Relaxed crystal structures

Dy2Pd2Si3 (Cmcm), relaxed in r2SCAN:
{"group": "Cmcm", "cell": {"a": 4.142, "b": 17.635, "c": 6.87}, "sites": [["Dy", "4c", 0, 0.0541, 0.25], ["Dy", "4c", 0, 0.8455, 0.25], ["Pd", "8f", 0, 0.3077, 0.5484], ["Si", "4c", 0, 0.2245, 0.25], ["Si", "8f", 0, 0.4401, 0.0729]]}

PrAu2Si2 (I4/mmm), relaxed in r2SCAN:
{"group": "I4/mmm", "cell": {"a": 4.337, "c": 10.206}, "sites": [["Pr", "2a", 0, 0, 0], ["Au", "4d", 0, 0.5, 0.25], ["Si", "4e", 0, 0, 0.3851]]}

Sc2PtSi3 (Amm2), relaxed in r2SCAN:
{"group": "Amm2", "cell": {"a": 3.595, "b": 3.87, "c": 14.726}, "sites": [["Sc", "2a", 0, 0, 0.104], ["Sc", "2b", 0.5, 0, 0.8982], ["Pt", "2a", 0, 0, 0.7489], ["Si", "2b", 0.5, 0, 0.2581], ["Si", "2a", 0, 0, 0.4498], ["Si", "2b", 0.5, 0, 0.5532]]}
